Relaxed structures from a DFT study of a Si dangling bond (backed by three Si, a centre of the Pb family) near the interface of HfO2/SiO2 on Si(110)

They can include metastable forms and reference structures, such as a clean host or a free molecule. Learned potentials proposed many of the starting structures, and made any amorphous part.

A periodic cell (H7Hf68O260Si244, charge +1), relaxed in HSE06:
579
Lattice="10.8885 11.549 0 -10.8885 11.549 0 -0.6497 0.8591 35.8661" pbc="T T T"
Si 2.476 5.93 0.189
Si -8.343 9.86 0.242
Si 2.554 9.885 0.249
Si 2.393 17.413 0.178
Si -2.906 6.001 0.319
Si 1.177 7.939 0.337
Si -4.194 7.987 0.274
Si 6.71 7.982 0.269
Si -2.993 10.043 0.342
Si 7.894 10.048 0.347
Si -2.866 17.559 0.288
Si 1.163 19.465 0.325
Si -8.288 13.644 0.448
Si -4.117 15.519 0.354
Si 6.739 15.514 0.384
Si -4.393 11.94 0.532
Si 6.487 11.935 0.53
Si -2.78 13.602 0.525
Si 8.091 13.604 0.523
Si 2.58 13.698 0.469
Si 1.1 15.502 0.544
Si -9.679 11.756 0.56
Si 1.228 11.786 0.568
Si 1.404 4.021 0.91
Si 3.963 5.98 2.137
Si 3.911 17.522 2.091
Si -5.595 7.915 2.193
Si 5.322 7.942 2.201
Si -7.016 9.804 2.228
Si 3.882 9.812 2.234
Si -1.573 6.024 2.294
Si -0.164 7.935 2.301
Si -1.564 9.871 2.269
Si -5.521 15.625 2.28
Si 5.33 15.624 2.294
Si -1.554 17.536 2.281
Si -0.169 19.473 2.292
Si -1.567 21.404 2.273
Si -1.463 2.08 2.419
Si -5.721 11.756 2.4
Si 5.173 11.769 2.409
Si -1.451 13.655 2.426
Si 3.914 13.734 2.386
Si -6.962 13.753 2.407
Si -0.122 0.17 2.465
Si -0.256 4.072 2.479
Si -0.12 11.73 2.462
Si -0.196 15.614 2.454
Si 2.587 6.006 4.135
Si 2.583 17.544 4.122
Si -2.894 6.008 4.231
Si -4.282 7.907 4.167
Si 1.186 7.909 4.224
Si 6.622 7.905 4.179
Si -8.326 9.796 4.207
Si -2.903 9.819 4.209
Si 2.566 9.809 4.209
Si 7.995 9.824 4.219
Si -4.26 11.749 4.246
Si 6.635 11.745 4.245
Si -4.226 15.626 4.24
Si 6.649 15.631 4.235
Si -2.882 17.554 4.214
Si 1.18 19.446 4.218
Si 1.217 4.1 4.331
Si -9.646 11.734 4.317
Si 1.24 11.743 4.318
Si -8.358 13.708 4.286
Si -2.905 13.675 4.263
Si 2.532 13.715 4.278
Si 7.977 13.683 4.266
Si 1.199 15.647 4.315
Si 3.914 5.988 6.109
Si -5.616 7.897 6.103
Si 5.277 7.903 6.105
Si -6.959 9.819 6.132
Si -1.541 9.823 6.145
Si 3.934 9.825 6.133
Si -5.606 15.62 6.14
Si 5.278 15.62 6.142
Si -1.535 17.543 6.145
Si 3.907 17.535 6.098
Si -1.53 2.135 6.183
Si -0.184 4.079 6.231
Si -1.539 6.002 6.152
Si -0.158 7.906 6.159
Si -0.175 11.75 6.168
Si -5.616 11.753 6.152
Si 5.276 11.76 6.152
Si 10.713 11.75 6.169
Si -6.956 13.694 6.168
Si -1.527 13.686 6.184
Si 3.928 13.694 6.16
Si -0.172 15.624 6.225
Si -0.156 19.449 6.156
Si -1.534 21.366 6.151
Si -4.287 7.898 8.033
Si 6.605 7.897 8.035
Si -9.666 11.751 8.033
Si 1.221 11.753 8.033
Si -2.907 17.54 8.045
Si 1.207 4.06 8.142
Si -2.91 5.992 8.052
Si 2.571 5.976 8.072
Si 1.224 7.916 8.064
Si -8.311 9.829 8.067
Si -2.922 9.816 8.064
Si 2.579 9.834 8.068
Si 7.968 9.817 8.066
Si -4.262 11.761 8.068
Si 6.626 11.761 8.069
Si -8.322 13.688 8.079
Si -2.895 13.687 8.108
Si 2.568 13.689 8.076
Si 7.992 13.688 8.11
Si -4.256 15.608 8.065
Si 1.204 15.607 8.143
Si 6.63 15.609 8.066
Si 2.572 17.521 8.068
Si 1.224 19.459 8.063
Si -1.478 6.006 9.906
Si -0.198 11.736 9.867
Si -1.478 17.552 9.904
Si -0.198 23.284 9.867
Si -1.49 2.129 10.014
Si 3.909 5.939 10.034
Si -5.65 7.893 9.952
Si -0.145 7.927 9.967
Si 5.24 7.894 9.953
Si -6.986 9.833 10.03
Si -1.542 9.825 9.971
Si 3.904 9.834 10.032
Si -5.63 11.76 9.978
Si 5.26 11.761 9.979
Si -7.002 13.694 10.025
Si -1.49 13.679 10.015
Si 3.886 13.693 10.024
Si -5.59 15.585 10.003
Si 5.298 15.584 10.006
Si 3.907 17.487 10.032
Si -0.144 19.473 9.967
Si -1.542 21.372 9.973
Si -0.169 4.079 10.069
Si -0.167 15.627 10.071
Si -9.773 11.737 11.749
Si 1.116 11.737 11.749
Si -2.808 6.005 11.792
Si -4.191 7.885 11.773
Si 6.699 7.885 11.774
Si -4.227 11.775 11.849
Si -8.53 13.723 11.848
Si 2.36 13.723 11.848
Si -4.039 15.579 11.796
Si 6.849 15.579 11.797
Si -2.807 17.554 11.79
Si 1.237 7.872 11.872
Si -2.862 9.831 11.931
Si 8.027 9.831 11.932
Si 6.662 11.775 11.851
Si 1.236 19.419 11.873
Si 2.536 5.945 11.986
Si -8.378 9.847 11.963
Si 2.511 9.848 11.964
Si -2.791 13.613 11.974
Si 8.098 13.613 11.975
Si 2.537 17.493 11.985
Si 1.022 4.075 12.123
Si 1.022 15.624 12.124
Si -5.522 15.657 13.518
Si 5.367 15.656 13.52
Si -5.745 11.988 13.598
Si 5.144 11.988 13.601
Si -7.057 13.899 13.59
Si 3.832 13.899 13.591
Si -5.512 8.012 13.669
Si 5.377 8.012 13.671
Si -6.798 9.925 13.733
Si 4.091 9.925 13.735
Si -0.142 11.719 13.694
Si -0.143 23.266 13.694
Si -1.618 5.997 13.794
Si 4.067 6.012 13.794
Si -0.088 7.783 13.776
Si -1.404 9.692 13.831
Si -1.618 17.545 13.794
Si 4.067 17.56 13.794
Si -0.088 19.331 13.777
Si -1.405 21.239 13.832
Si -1.678 1.901 14.104
Si -0.459 3.993 14.141
Si -1.678 13.451 14.103
Si -0.457 15.542 14.142
O -9.668 11.872 14.66
O 1.221 11.877 14.661
H -5.026 12.237 14.848
H -2.609 6.208 14.885
O -4.539 8.343 14.947
H 5.863 12.237 14.85
H -2.61 17.756 14.884
O 6.348 8.34 14.95
O -7.599 14.34 15.114
O 3.289 14.34 15.115
O 0.823 7.789 15.175
O -5.259 15.511 15.183
O 5.629 15.511 15.185
O 0.82 19.339 15.177
O 3.508 5.481 15.281
O -2.146 9.335 15.263
O 3.508 17.03 15.281
O -2.147 20.882 15.264
O -7.041 9.7 15.356
O 3.846 9.698 15.357
O -2.649 13.027 15.39
O 8.24 13.026 15.391
O 0.233 4.229 15.643
O 0.234 15.779 15.645
Si -6.781 15.587 15.835
Si 4.107 15.587 15.837
Si -3.621 9.234 15.925
Si 7.267 9.233 15.927
O -4.041 10.796 16.099
O 6.846 10.794 16.099
Si -9.643 11.531 16.227
Si 1.247 11.531 16.227
O 0.428 10.143 16.342
O 0.426 21.693 16.348
Si 0.912 8.616 16.551
Si -3.27 12.135 16.621
Si 7.618 12.133 16.622
Si 0.911 20.165 16.554
Si -7.456 9.901 16.882
Si 3.432 9.9 16.884
O -8.199 11.342 16.909
O 2.69 11.341 16.91
O -10.388 12.683 17.012
O 0.5 12.679 17.015
Si -0.142 4.496 17.183
O 2.404 8.671 17.171
Si -0.141 16.044 17.185
O 2.405 20.22 17.17
O -1.499 5.374 17.344
O -3.707 8.496 17.34
O 7.182 8.496 17.343
O -1.498 16.923 17.347
O -6.84 15.471 17.421
O 4.047 15.47 17.423
O -4.349 12.969 17.519
O 6.538 12.966 17.52
O 8.789 11.648 17.63
O -2.098 11.651 17.629
O -0.066 8.035 17.667
O -0.063 19.582 17.672
O -0.471 3.158 18.018
O 1.045 5.254 17.98
O -0.47 14.706 18.019
O 1.045 16.801 17.984
O -6.378 9.912 18.086
O 4.51 9.911 18.087
Si 0.478 1.925 18.394
Si 0.478 13.472 18.396
O -3.841 5.889 18.632
O -3.838 17.438 18.637
Si -2.253 5.753 18.699
Si -2.25 17.301 18.703
O -8.955 13.86 19
O 1.934 13.858 19.002
O -1.908 7.328 19.149
Si -4.368 13.355 19.101
Si 6.52 13.353 19.102
Hf -4.035 7.938 19.171
Si -0.412 8.004 19.222
O -1.906 18.876 19.152
Hf -4.032 19.488 19.175
Si -0.41 19.552 19.227
O -3.581 14.72 19.336
O 7.305 14.719 19.334
Hf -7.236 15.266 19.339
Hf 3.652 15.262 19.34
Hf -1.766 11.136 19.486
Hf 9.123 11.135 19.487
O -0.106 1.014 19.635
Si 1.242 5.543 19.583
Si -6.664 9.485 19.645
Si 4.227 9.484 19.647
O -0.107 12.564 19.637
Si 1.242 17.09 19.588
O -6.114 7.911 19.661
O 4.778 7.911 19.663
O -5.874 13.608 19.742
O 5.013 13.605 19.744
O 2.827 5.567 19.813
O 2.827 17.114 19.817
O -3.169 9.626 19.869
O 7.722 9.625 19.873
O 0.587 6.988 19.967
O -0.513 9.441 19.956
O -3.619 12.166 19.959
O 7.27 12.166 19.962
O 0.587 18.533 19.973
O -0.511 20.989 19.961
O -1.9 4.988 20.081
O -8.151 9.804 20.128
O 2.739 9.801 20.131
O -1.897 16.536 20.084
O 0.567 4.377 20.464
O 0.569 15.921 20.468
O -5.872 16.333 20.499
O 5.015 16.333 20.497
Hf -3.898 4.553 20.718
O -5.648 10.133 20.717
O 5.243 10.133 20.717
Hf -3.896 16.102 20.721
O -4.191 6.723 21.003
O -4.188 18.273 21.009
Hf -9.273 13.006 21.063
Hf 1.613 13.006 21.066
O -7.887 14.494 21.12
O 3.002 14.492 21.123
Hf 4.494 6.646 21.416
Hf 4.488 18.193 21.412
O -1.852 11.289 21.524
O 9.038 11.29 21.525
Hf -3.971 10.763 21.588
Hf 6.918 10.764 21.592
O -7.711 12.03 21.793
O 3.175 12.027 21.794
Hf -0.795 4.664 21.917
Hf -0.794 16.205 21.921
O 3.097 7.968 22.024
O -10.164 11.199 21.982
O 0.723 11.197 21.984
Hf 4.592 13.647 21.974
Hf -6.295 13.65 21.969
O 3.09 19.516 22.02
O -1.343 7.451 22.092
Hf -8.401 9.996 22.139
Hf 2.489 9.995 22.141
O -4.496 14.612 22.059
O 6.389 14.609 22.055
O -1.343 19.004 22.099
Hf -0.894 9.433 22.223
Hf -0.894 20.986 22.229
O -2.815 5.031 22.513
O -2.81 16.579 22.515
O -3.097 9.21 22.582
O -5.224 12.007 22.621
O 5.659 12.002 22.626
O -3.098 20.762 22.59
O -1.442 2.884 22.695
O -1.442 14.426 22.7
O 1.014 2.157 22.813
O 3.401 5.579 22.787
Hf -3.155 7.126 22.799
O 1.014 13.702 22.819
O 3.397 17.127 22.786
Hf -3.151 18.673 22.808
O 0.95 8.779 22.936
O 0.95 20.332 22.941
O 0.519 5.552 22.98
O 0.515 17.101 22.983
O -5.283 7.394 23.096
O 5.608 7.392 23.102
Hf -0.747 12.425 23.237
Hf 10.137 12.43 23.231
Hf 1.784 6.975 23.445
Hf 1.78 18.526 23.445
O -7.128 14.44 23.71
O 3.755 14.438 23.714
Hf 7.576 14.45 23.744
O -7.101 10.014 23.756
O 3.786 10.014 23.762
Hf -3.312 14.447 23.751
O -1.096 10.487 23.887
O -2.652 12.521 23.89
O 8.232 12.527 23.879
O -1.096 22.044 23.889
O 5.974 16.229 24.446
O -4.908 16.228 24.452
Hf -6.873 16.386 24.522
Hf 4.009 16.386 24.523
Hf -6.009 8.484 24.616
Hf 4.878 8.484 24.62
O -4.605 10.118 24.628
O 6.28 10.116 24.634
Hf -5.919 11.669 24.566
Hf 4.97 11.67 24.575
O -2.557 6.723 24.744
Hf -8.976 13.844 24.724
Hf 1.912 13.84 24.733
O 3.333 7.103 24.833
O -4.833 13.412 24.807
O 6.051 13.414 24.801
O -2.557 18.261 24.751
O 3.332 18.654 24.827
O -10.691 12.701 25.003
O 0.202 12.691 25.009
O -7.757 12.323 25.245
O 2.095 4.274 25.262
O 3.133 12.322 25.259
O 2.091 15.82 25.267
O 0.692 6.799 25.355
Hf -2.608 10.534 25.406
Hf 8.275 10.525 25.407
O 0.691 18.347 25.36
O -2.941 3.516 25.642
O -2.937 15.06 25.648
Hf -3.743 5.443 25.999
O -5.026 7.081 25.995
O -1.192 9.2 25.996
Hf -3.741 16.985 26.012
O -5.024 18.627 26.003
O -1.201 20.739 25.987
Hf -1.089 7.325 26.105
Hf -1.09 18.866 26.113
O -1.984 12.013 26.475
O 8.898 12.009 26.469
O -6.385 9.22 26.592
O 4.506 9.22 26.596
O -5.647 11.794 26.627
O 5.252 11.8 26.639
O 3.899 5.406 26.652
Hf -4.438 13.88 26.747
Hf 6.442 13.897 26.74
O 3.895 16.959 26.652
Hf 1.759 5.675 26.795
Hf 1.758 17.223 26.8
O -9.281 13.594 26.874
O 1.603 13.595 26.885
Hf -10.984 12.064 27.04
O 7.361 9.845 27.081
O -3.523 9.856 27.078
Hf -0.093 12.063 27.054
O -6.472 14.099 27.212
O 4.409 14.109 27.208
O -2.3 6.127 27.314
O -2.302 17.677 27.325
O -9.156 10.828 27.367
O 1.737 10.827 27.386
Hf -7.637 12.34 27.397
Hf 3.252 12.347 27.41
O -4.65 15.808 27.413
O 6.229 15.828 27.399
Hf -6.428 7.332 27.459
Hf 4.459 7.331 27.462
O 0.152 4.664 27.561
O 2.447 7.536 27.611
O 0.148 16.224 27.574
O 2.447 19.087 27.608
Hf -5.176 10.204 27.905
Hf 5.712 10.2 27.913
O -0.122 7.405 27.97
O -0.127 18.966 27.982
Hf 1.116 9.028 28.277
Hf 1.123 20.585 28.268
Hf -6.487 15.731 28.416
Hf 4.403 15.736 28.422
O -0.415 1.751 28.475
O 2.463 4.554 28.468
O -0.491 10.444 28.503
O -4.048 13.124 28.504
O 6.834 13.203 28.516
O -0.415 13.303 28.485
O 2.463 16.105 28.472
O -0.493 21.997 28.484
Hf 1.048 3.039 28.682
Hf 1.04 14.599 28.695
O -5.537 8.501 28.933
Hf -1.115 5.657 28.954
O 5.32 8.506 28.953
O -6.607 11.423 29.006
O 4.291 11.437 29.016
Hf -1.117 17.228 28.977
O -5.976 17.606 29.03
O 4.909 17.613 29.034
O -8.255 13.374 29.257
O 2.637 13.386 29.265
O -2.626 4.614 29.728
O -2.812 11.28 29.72
O 8.047 11.303 29.654
O -2.63 16.171 29.725
Si -1.383 22.189 29.833
Si -1.34 10.647 29.877
Si -3.569 12.687 29.97
Si 7.318 12.713 29.961
O 0.207 4.322 30.131
O 1.712 8.928 30.094
O 0.196 15.895 30.137
O 1.75 20.511 30.076
O -6.209 14.831 30.317
O 4.685 14.85 30.327
O -1.7 20.729 30.344
O -1.597 9.195 30.443
O -1.143 6.73 30.612
Hf -5.508 7.233 30.63
Hf 5.339 7.22 30.639
Hf -6.786 12.676 30.573
Hf 4.11 12.694 30.582
O -2.563 13.744 30.633
O 8.348 13.738 30.639
O -1.175 18.3 30.646
O -0.419 11.51 30.882
O -4.862 12.446 30.899
O 6.035 12.463 30.901
O -0.479 23.021 30.879
O -3.643 7.586 31.038
Si -2.707 3.74 31.071
Si -2.719 15.295 31.066
O -3.69 19.108 31.061
Si -2.073 7.882 31.215
Si -2.127 19.457 31.21
O 3.937 8.335 31.412
O -6.887 8.391 31.378
Si 2.35 8.478 31.523
Si 2.41 20.036 31.489
O 0.428 2.298 31.656
Si 0.061 3.881 31.696
O 0.435 13.884 31.665
Si 0.048 15.462 31.706
Si -5.698 15.592 31.705
Si 5.206 15.605 31.716
O -6.075 17.132 31.702
O 4.865 17.154 31.709
O 6.801 15.446 31.885
O -4.103 15.459 31.875
O 1.8 18.597 31.913
O 1.684 7.076 31.999
O -1.486 4.083 32.108
O -7.607 11.791 32.124
O 3.305 11.795 32.133
Si -11.118 12.433 32.13
Si -0.202 12.465 32.144
O -1.504 15.637 32.108
O 1.116 4.632 32.67
O 1.987 9.542 32.67
O 1.09 16.226 32.673
O 2.013 21.059 32.664
O -1.828 8.194 32.782
O -6.455 14.662 32.825
O 4.436 14.682 32.831
O -1.903 19.887 32.757
O -1.596 12.658 32.939
O 9.278 12.66 32.938
Si -8.61 11.028 33.13
Si 2.292 11.05 33.141
O -10.042 11.767 33.119
O 0.878 11.82 33.142
Si 1.275 6.149 33.236
Si 1.289 17.76 33.181
O -0.171 18.197 33.688
O -0.177 6.459 33.874
Si -1.296 7.583 34.143
Si -1.313 19.242 34.087
Si -6.517 14.624 34.444
O 2.3 6.375 34.507
Si -1.934 12.7 34.506
Si 8.952 12.715 34.505
Si 4.354 14.628 34.453
O 2.273 17.971 34.477
O -8.144 10.947 34.698
O 2.762 10.944 34.707
O -2.489 6.851 34.94
H -5.737 8.808 34.944
O -2.729 11.335 34.898
O 8.171 11.352 34.915
O -2.751 14.04 34.929
O 8.147 14.062 34.934
O -8.066 14.642 34.934
O 2.813 14.631 34.938
O -2.471 18.448 34.89
O -0.616 8.771 35.013
H 5.147 8.813 34.953
O -5.858 13.255 35.016
O 5.035 13.26 35.012
O -5.769 15.971 34.962
O 5.109 15.973 34.977
O -0.648 20.395 35.012
O -0.518 1.278 35.238
O -0.532 12.791 35.26
H -0.498 16.186 35.277
